Relaxed surfaces of CsTe2Zr6 (I4/mmm)

Miller indices refer to the conventional cell with roughly a = 3.8 Å, c = 32.4 Å. A slab's termination, or an adsorbate's site, needn't be the most stable one. Unless it was free, the lattice is the bulk crystal's, which may come from another functional.

A (001) slab (2 Cs, 4 Te and 12 Zr atoms), relaxed in r2SCAN+rVV10:
18
Lattice="5.3705 0 0 0 5.3705 0 0 0 32.8125" pbc="T T F"
Cs 0 0 8.228
Te 2.685 0 10.943
Te 0 2.685 10.941
Zr 2.685 2.685 12.245
Zr 0 0 12.3
Zr 0 2.685 14.05
Zr 2.685 0 14.051
Zr 0 0 15.654
Zr 2.685 2.685 15.654
Zr 2.685 0 17.159
Zr 0 2.685 17.158
Zr 0 0 18.763
Zr 2.685 2.685 18.761
Zr 0 2.685 20.513
Zr 2.685 0 20.568
Te 0 0 21.872
Te 2.685 2.685 21.87
Cs 0 2.685 24.584

A (110) slab (4 Cs, 8 Te and 24 Zr atoms), relaxed in r2SCAN+rVV10 with the first 18 atoms held:
36
Lattice="5.3705 0 0 -2.6852 16.4325 0 0 0 24.4357" pbc="T T F"
Cs 2.685 0 10.875
Te 0 2.749 10.875
Zr 2.685 4.114 10.875
Zr 0 5.87 10.875
Zr 2.685 7.457 10.875
Zr 0 8.976 10.875
Zr 2.685 10.563 10.875
Zr 0 12.318 10.875
Te 2.685 13.684 10.875
Cs 0 0 13.56
Te 2.685 2.749 13.56
Zr 0 4.114 13.56
Zr 2.685 5.87 13.56
Zr 0 7.457 13.56
Zr 2.685 8.976 13.56
Zr 0 10.563 13.56
Zr 2.685 12.318 13.56
Te 0 13.684 13.56
Cs 0 0 7.316
Te 2.685 2.969 7.847
Te 0 13.463 7.847
Zr 0 7.334 8.24
Zr 2.685 9.098 8.24
Zr 2.685 5.944 8.322
Zr 0 10.488 8.322
Zr 0 4.246 8.37
Zr 2.685 12.186 8.37
Zr 2.685 4.246 16.066
Zr 0 5.944 16.114
Zr 2.685 10.488 16.114
Zr 0 12.186 16.066
Zr 2.685 7.334 16.195
Zr 0 9.098 16.195
Te 0 2.969 16.589
Te 2.685 13.463 16.589
Cs 2.685 0 17.12

A (114) slab (4 Cs, 8 Te and 24 Zr atoms), relaxed in r2SCAN+rVV10 with the first 14 atoms held:
36
Lattice="5.3705 0 0 2.6852 17.2878 0 0 0 27.4342" pbc="T T F"
Zr 5.37 3.077 11.712
Zr 2.685 4.585 12.205
Cs 2.685 13.951 12.441
Zr 5.37 6.029 12.677
Zr 2.685 7.538 13.17
Te 5.37 16.564 13.295
Zr 5.37 0.574 13.719
Zr 5.37 9.206 13.715
Te 2.685 10.504 14.139
Zr 2.685 2.243 14.264
Zr 5.37 3.751 14.757
Cs 5.37 13.117 14.993
Zr 2.685 5.195 15.229
Zr 5.37 6.704 15.722
Te 2.685 1.417 7.904
Zr 5.37 2.306 8.817
Cs 5.37 15.09 8.957
Zr 2.685 4.017 9.296
Zr 5.37 5.305 9.647
Zr 2.685 6.958 10.251
Te 5.37 0.071 10.711
Zr 5.37 8.315 10.769
Zr 2.685 1.387 11.095
Te 5.37 11.332 11.144
Zr 2.685 9.872 11.277
Zr 5.37 17.196 16.158
Zr 2.685 8.394 16.34
Te 2.685 15.736 16.29
Zr 5.37 1.466 16.665
Te 5.37 9.71 16.723
Zr 2.685 2.823 17.183
Zr 5.37 4.476 17.787
Zr 2.685 5.764 18.138
Cs 2.685 11.978 18.477
Zr 5.37 7.474 18.618
Te 2.685 8.364 19.53

A (215) slab (7 Cs, 14 Te and 42 Zr atoms), relaxed in r2SCAN+rVV10 with the first 23 atoms held:
63
Lattice="8.4914 0 0 -4.2457 16.9721 0 0 0 28.2419" pbc="T T F"
Zr 1.698 10.193 12.256
Te -1.698 16.648 12.342
Cs 5.095 2.549 12.477
Te -0.849 5.423 12.611
Zr 4.246 11.877 12.698
Zr 1.698 6.957 13.092
Zr -1.698 13.626 13.123
Zr 4.246 8.869 13.475
Zr 0.849 15.538 13.506
Zr -1.698 10.618 13.9
Te 7.642 0.1 13.986
Cs 1.698 2.974 14.121
Te 4.246 5.848 14.256
Zr 0.849 12.302 14.342
Zr -1.698 7.382 14.736
Zr 3.397 14.051 14.767
Zr 0.849 9.294 15.119
Zr -2.547 15.962 15.15
Zr 3.397 11.043 15.544
Te 4.246 0.525 15.631
Cs 6.793 3.399 15.765
Te 0.849 6.272 15.9
Zr -2.547 12.727 15.986
Cs 3.952 1.777 8.29
Zr 0.233 12.412 8.728
Te -3.175 15.548 8.818
Zr 2.634 14.174 8.852
Te 6.141 4.817 9.051
Zr 0.088 9.519 9.381
Zr 2.781 11.106 9.358
Zr 5.155 12.748 9.905
Zr -0.135 6.326 10.006
Cs 0.093 2.071 10.253
Zr 2.504 8.113 10.309
Zr -0.708 14.66 10.27
Zr 5.191 9.638 10.637
Te 2.518 5.102 10.653
Te 1.738 16.282 10.671
Zr -0.91 11.585 11.245
Zr 5.13 6.521 11.388
Zr 1.795 13.242 11.533
Zr 4.295 15.17 11.808
Zr -0.776 8.451 11.94
Zr -0.073 14.469 16.302
Zr 3.347 7.749 16.434
Zr 5.848 9.678 16.709
Zr 2.512 16.399 16.854
Zr 0.061 11.335 16.997
Te 0.879 0.846 17.589
Te 5.904 6.638 17.571
Zr 2.452 13.282 17.605
Zr -3.353 14.807 17.933
Cs 3.303 3.876 17.989
Zr -0.141 8.26 17.972
Zr -0.714 16.594 18.236
Zr 2.488 10.172 18.337
Zr 4.862 11.814 18.884
Zr -0.937 13.401 18.861
Te 5.747 1.13 19.191
Te 2.326 7.371 19.424
Zr 5.008 8.746 19.39
Zr -1.082 10.508 19.514
Cs -0.556 4.171 19.952

A (213) slab (7 Cs, 14 Te and 42 Zr atoms), relaxed in r2SCAN+rVV10 with the first 25 atoms held:
63
Lattice="8.4914 0 0 -0.8491 16.6288 0 0 0 28.5453" pbc="T T F"
Zr 0.849 9.781 12.058
Te 3.397 14.563 12.176
Zr 0.849 6.711 12.534
Cs 6.793 0.781 12.594
Zr 3.397 11.479 12.655
Te 0.849 3.627 13.012
Zr 3.397 8.409 13.13
Zr 5.944 13.344 13.225
Zr 3.397 5.106 13.642
Zr 5.944 10.041 13.737
Te 0 14.823 13.855
Zr 5.944 6.971 14.213
Cs 3.397 1.041 14.273
Zr 0 11.739 14.333
Te 5.944 3.887 14.691
Zr 0 8.669 14.809
Zr 2.547 13.604 14.903
Zr 0 5.367 15.321
Zr 2.547 10.301 15.415
Te 5.095 15.083 15.533
Zr 2.547 7.231 15.891
Cs 0 1.301 15.951
Zr 5.095 11.999 16.011
Te 2.547 4.147 16.369
Zr 5.095 8.93 16.487
Cs 5.565 0.355 8.408
Te 1.923 13.727 8.523
Zr 7.769 12.31 8.67
Zr 7.687 9.283 9.125
Te 7.888 3.304 9.283
Zr 1.757 10.855 9.394
Zr 7.668 6.228 9.536
Zr 1.802 7.792 9.813
Zr 4.3 12.733 10.003
Cs 1.781 0.455 10.304
Zr 4.345 9.618 10.395
Zr 1.684 4.748 10.464
Te 6.766 14.355 10.478
Zr 4.346 6.487 10.908
Te 4.256 3.414 11.106
Zr 6.888 11.259 11.149
Zr 0.888 13.146 11.5
Zr 6.756 8.131 11.639
Zr 6.815 4.749 11.919
Zr 7.62 13.961 16.626
Zr 7.68 10.579 16.906
Zr 5.056 5.564 17.045
Zr 7.547 7.451 17.397
Te 1.688 15.296 17.439
Zr 1.598 12.223 17.637
Te 7.669 4.355 18.067
Zr 1.599 9.092 18.15
Zr 4.26 13.962 18.081
Cs 5.012 1.627 18.241
Zr 1.644 5.978 18.542
Zr 4.142 10.918 18.733
Zr 6.767 12.482 19.01
Zr 4.187 7.855 19.152
Te 6.547 15.406 19.263
Zr 6.748 9.427 19.42
Zr 6.667 6.4 19.875
Te 4.021 4.984 20.022
Cs 1.228 1.726 20.138

A (103) slab (3 Cs, 6 Te and 18 Zr atoms), relaxed in r2SCAN+rVV10 with the first 9 atoms held:
27
Lattice="3.7975 0 0 -1.8987 17.3918 0 0 0 28.037" pbc="T T F"
Zr 1.899 11.017 12.671
Zr 0 5.802 12.873
Te 1.899 0.731 13.125
Zr 0 8.736 13.89
Cs 1.899 14.904 14.019
Zr 1.899 3.68 14.147
Te 0 11.685 14.912
Zr 1.899 6.615 15.164
Zr 0 1.4 15.366
Zr 0 4.06 8.601
Te 1.899 1.971 9.483
Zr 0 6.972 9.489
Cs 1.899 16.042 10.083
Zr 0 9.936 10.553
Zr 1.899 4.904 10.669
Te 0 12.823 11.177
Zr 1.899 7.848 11.643
Zr 0 2.556 11.758
Zr 1.899 9.861 16.279
Zr 0 4.569 16.394
Te 0 16.986 16.86
Zr 0 7.512 17.368
Zr 1.899 2.481 17.484
Cs 1.899 13.767 17.954
Zr 1.899 5.445 18.548
Te 0 10.445 18.554
Zr 1.899 8.357 19.436

A (314) slab (9 Cs, 18 Te and 54 Zr atoms), relaxed in r2SCAN+rVV10 with the first 33 atoms held:
81
Lattice="12.0087 0 0 -1.2009 16.6071 0 0 0 27.4674" pbc="T T F"
Zr 8.406 6.85 11.697
Te 10.808 14.756 11.755
Zr 2.402 5.113 11.95
Zr 4.803 13.404 11.952
Te 8.406 3.762 12.148
Zr 10.808 11.667 12.206
Zr 4.803 10.097 12.436
Cs 2.402 1.042 12.545
Zr 10.808 8.594 12.655
Zr 4.803 7.024 12.885
Te 7.205 14.929 12.943
Zr 10.808 5.287 13.139
Zr 1.201 13.578 13.14
Te 4.803 3.935 13.336
Zr 7.205 11.841 13.394
Zr 1.201 10.271 13.624
Cs 10.808 1.216 13.734
Zr 7.205 8.768 13.844
Zr 1.201 7.197 14.073
Te 3.603 15.103 14.131
Zr 7.205 5.46 14.327
Zr 9.607 13.752 14.329
Te 1.201 4.109 14.524
Zr 3.603 12.015 14.583
Zr 9.607 10.445 14.812
Cs 7.205 1.389 14.922
Zr 3.603 8.941 15.032
Zr 9.607 7.371 15.261
Te 0 15.277 15.319
Zr 3.603 5.634 15.515
Zr 6.004 13.925 15.517
Te 9.607 4.283 15.713
Zr 0 12.188 15.771
Te 9.938 13.981 7.978
Cs 1.879 0.495 8.119
Zr 3.436 12.574 8.801
Zr 9.617 11.252 8.986
Te 5.972 14.162 9.188
Zr 9.618 8.274 9.445
Zr 3.601 9.559 9.378
Cs 9.758 0.625 9.512
Te 3.797 3.665 9.488
Zr 3.594 6.578 9.688
Zr 0.056 13.007 9.732
Zr 9.365 5.144 9.793
Zr 6.008 11.268 9.872
Zr 0.163 9.86 10.028
Zr 6.202 8.149 10.215
Zr -0.118 6.712 10.542
Te 2.394 14.629 10.575
Te -0.059 3.71 10.697
Zr 8.437 13.32 10.685
Cs 6.041 0.863 10.869
Zr 6.026 5.036 10.87
Zr 2.484 11.543 11.202
Zr 8.325 10.081 11.403
Zr 2.25 8.288 11.659
Zr 6.157 10.75 15.808
Zr 0.081 8.958 16.065
Zr 5.922 7.496 16.266
Cs 3.565 1.569 16.598
Zr 2.38 14.003 16.598
Zr -0.031 5.719 16.782
Te 8.465 15.329 16.77
Te 6.012 4.409 16.893
Zr 8.524 12.327 16.926
Zr 2.204 10.889 17.252
Zr 8.244 9.178 17.44
Zr 2.398 7.77 17.595
Zr 8.35 6.032 17.735
Zr -0.958 13.894 17.675
Zr 4.812 12.46 17.779
Cs 11.857 1.806 17.956
Zr 10.797 10.765 18.022
Te 4.609 15.374 17.98
Zr 4.805 9.479 18.09
Te 2.434 4.877 18.279
Zr 10.798 7.787 18.482
Zr 4.97 6.465 18.666
Cs 7.728 1.937 19.348
Te 10.477 5.057 19.49

A (101) slab (6 Cs, 12 Te and 36 Zr atoms), relaxed in r2SCAN+rVV10 with the first 20 atoms held:
54
Lattice="7.595 0 0 -1.8987 16.5418 0 0 0 27.6972" pbc="T T F"
Cs 1.899 16.106 11.962
Cs 5.696 16.106 11.962
Zr 0 3.651 12.435
Zr 3.797 3.651 12.435
Zr 0 6.971 12.818
Zr 3.797 6.971 12.818
Zr 0 10.057 13.175
Zr 3.797 10.057 13.175
Te 0 13.158 13.533
Te 3.797 13.158 13.533
Te 1.899 2.077 14.164
Te 5.696 2.077 14.164
Zr 1.899 5.177 14.522
Zr 5.696 5.177 14.522
Zr 1.899 8.263 14.879
Zr 5.696 8.263 14.879
Zr 1.899 11.583 15.263
Zr 5.696 11.583 15.263
Cs 1.899 15.67 15.735
Cs 5.696 15.67 15.735
Cs 5.697 16.382 7.938
Zr 0.01 4.398 8.988
Zr 3.788 4.376 8.99
Zr 0.003 7.435 9.236
Zr 3.795 7.429 9.235
Te 0.003 13.485 9.637
Te 3.795 13.483 9.635
Zr 0.016 10.552 9.668
Zr 3.782 10.55 9.662
Te 1.892 2.544 10.319
Te 5.703 2.55 10.31
Zr 1.901 5.663 10.834
Zr 5.694 5.667 10.826
Zr 1.899 8.708 11.181
Zr 5.696 8.721 11.166
Zr 1.899 12.123 11.478
Zr 5.696 12.112 11.475
Zr 0 3.112 16.219
Zr 3.798 3.122 16.223
Zr 0 6.527 16.516
Zr 3.798 6.513 16.531
Zr -0.002 9.572 16.863
Zr 3.8 9.567 16.871
Te 0.007 12.69 17.378
Te 3.791 12.684 17.387
Zr 1.883 4.682 18.029
Zr 5.712 4.684 18.035
Te 1.896 1.749 18.06
Te 5.699 1.751 18.062
Zr 1.896 7.8 18.461
Zr 5.699 7.805 18.462
Zr 1.889 10.836 18.709
Zr 5.706 10.858 18.707
Cs 1.898 15.394 19.759

A (325) slab (10 Cs, 20 Te and 60 Zr atoms), relaxed in r2SCAN+rVV10 with the first 36 atoms held:
90
Lattice="13.692 0 0 -0.5266 16.6421 0 0 0 27.0022" pbc="T T F"
Zr 12.112 7.046 11.532
Zr 3.686 13.579 11.552
Zr 1.053 8.696 11.801
Cs 9.479 1.166 11.941
Te 6.319 15.011 11.856
Te 12.112 3.964 12.026
Zr 3.686 10.279 12.081
Zr 1.053 5.396 12.33
Zr 6.319 11.93 12.35
Zr 3.686 7.212 12.572
Zr 8.952 13.746 12.592
Zr 6.319 8.862 12.841
Te 11.586 15.178 12.896
Cs 1.053 1.333 12.981
Te 3.686 4.13 13.066
Zr 8.952 10.446 13.121
Zr 6.319 5.562 13.37
Zr 11.586 12.096 13.39
Zr 8.952 7.379 13.612
Zr 0.527 13.913 13.632
Zr 11.586 9.029 13.881
Te 3.16 15.345 13.936
Cs 6.319 1.5 14.021
Te 8.952 4.297 14.106
Zr 0.527 10.613 14.161
Zr 11.586 5.729 14.41
Zr 3.16 12.263 14.43
Zr 0.527 7.545 14.652
Zr 5.793 14.079 14.672
Zr 3.16 9.196 14.921
Te 8.426 15.511 14.976
Cs 11.586 1.666 15.061
Te 0.527 4.464 15.146
Zr 5.793 10.779 15.201
Zr 3.16 5.896 15.45
Zr 8.426 12.429 15.47
Cs 7.831 0.775 8.051
Te 4.387 14.242 8.429
Cs 12.868 0.683 8.718
Te 10.245 3.619 8.672
Zr 12.906 11.252 8.678
Zr 1.666 12.942 8.692
Zr 1.842 9.892 8.851
Zr 12.836 8.371 9.105
Zr 12.584 5.051 9.432
Zr 4.29 11.407 9.384
Te 1.607 3.803 9.53
Te 9.575 14.459 9.529
Zr 1.592 6.785 9.733
Zr 6.872 13.175 9.672
Zr 4.32 8.28 9.836
Zr 6.906 10.063 10.036
Cs 4.178 0.947 10.305
Zr 9.464 11.529 10.311
Zr 4.153 5.204 10.393
Zr 12.216 13.355 10.531
Zr 6.845 6.924 10.606
Te 6.805 3.876 10.714
Zr 9.498 8.334 10.714
Te 1.063 14.857 10.795
Zr 9.492 5.183 11.213
Zr 11.964 10.223 11.243
Zr 1.095 11.744 11.341
Zr 5.751 7.731 15.662
Zr 8.574 9.252 15.759
Zr 11.046 14.292 15.789
Te 5.783 4.618 16.208
Zr 11.04 11.141 16.288
Te 0.041 15.599 16.288
Zr 0.001 12.551 16.396
Zr 8.322 6.12 16.471
Zr 2.693 14.271 16.609
Cs 3.195 1.886 16.697
Zr 11.074 7.946 16.691
Zr -0.06 9.412 16.966
Zr 2.526 11.195 17.166
Zr -0.026 6.3 17.33
Zr 5.254 12.69 17.269
Te 10.963 5.016 17.473
Te 5.239 15.672 17.472
Zr 2.556 8.067 17.619
Zr 7.954 14.424 17.57
Zr 7.702 11.104 17.898
Zr 5.004 9.583 18.151
Cs 8.197 2.15 18.284
Zr 5.18 6.533 18.31
Zr 7.632 8.223 18.324
Te 10.294 15.856 18.33
Te 2.459 5.233 18.574
Cs 13.233 2.058 18.951

A (323) slab (10 Cs, 20 Te and 60 Zr atoms), relaxed in r2SCAN+rVV10 with the first 36 atoms held:
90
Lattice="13.692 0 0 -5.7928 16.5082 0 0 0 27.1249" pbc="T T F"
Zr 0.527 12.01 11.596
Te 8.952 2.383 11.729
Zr -2.106 7.12 11.655
Zr 8.952 5.49 12.027
Zr -2.106 10.212 11.952
Cs 0.527 16.105 11.99
Zr 8.952 8.582 12.325
Te -2.106 13.319 12.251
Zr 6.319 3.692 12.384
Zr 8.952 11.909 12.645
Zr 6.319 7.019 12.703
Te 3.686 2.282 12.777
Zr 6.319 10.111 13.001
Cs -4.74 16.004 13.038
Zr 3.686 5.389 13.076
Te 6.319 13.218 13.299
Zr 1.053 3.591 13.432
Zr 3.686 8.481 13.373
Zr 3.686 11.808 13.693
Te 12.112 2.182 13.825
Zr 1.053 6.918 13.752
Zr 1.053 10.01 14.049
Zr -1.58 5.288 14.124
Cs 3.686 15.903 14.087
Te 1.053 13.117 14.348
Zr -1.58 8.38 14.421
Zr 9.479 3.491 14.48
Zr -1.58 11.707 14.741
Zr 9.479 6.818 14.8
Te 6.846 2.081 14.874
Zr 9.479 9.91 15.098
Cs -1.58 15.803 15.135
Zr 6.846 5.188 15.173
Te -4.213 13.016 15.396
Zr 4.213 3.39 15.529
Zr 6.846 8.28 15.47
Cs 2.174 16.344 8.057
Te 10.898 2.957 8.259
Zr -0.133 4.338 8.614
Te -0.231 13.389 8.774
Cs -2.857 16.335 8.886
Zr -0.184 7.439 8.969
Zr 10.959 5.801 9.137
Zr -2.829 9.008 9.183
Zr -0.146 10.472 9.181
Te 5.651 2.802 9.303
Zr 8.37 4.079 9.435
Zr 8.266 7.203 9.652
Zr -2.705 12.071 9.708
Te 8.295 13.32 9.755
Zr 8.333 10.313 9.981
Zr 5.709 5.726 10.084
Zr 5.704 8.907 10.267
Cs 5.815 16.209 10.307
Zr 3.1 3.974 10.402
Zr 3.072 7.097 10.534
Te 0.562 2.443 10.67
Zr 5.81 11.965 10.719
Zr 3.128 10.262 10.922
Te 3.18 13.33 10.964
Zr 0.43 5.572 11.108
Zr 11.563 3.685 11.293
Zr 0.626 8.743 11.481
Zr 4.114 6.656 15.644
Zr 6.868 11.714 15.832
Zr 4.309 9.827 16.017
Te 1.56 2.07 16.161
Zr 1.611 5.138 16.203
Zr -1.071 3.435 16.406
Te 4.177 12.956 16.454
Zr 1.667 8.302 16.59
Zr 1.639 11.426 16.723
Cs 6.823 15.699 16.818
Zr -0.964 6.492 16.858
Zr -0.969 9.673 17.041
Zr 10.099 5.086 17.144
Te 10.137 2.079 17.37
Zr 7.444 3.328 17.416
Zr 10.166 8.196 17.473
Zr -3.63 11.32 17.689
Te -0.911 12.597 17.822
Zr 4.885 4.927 17.944
Zr 7.569 6.391 17.942
Zr 7.472 9.599 17.988
Zr 4.923 7.961 18.156
Cs 1.803 15.573 18.238
Te 4.971 2.011 18.351
Zr 4.872 11.061 18.511
Te 7.533 12.443 18.866
Cs -3.227 15.564 19.068
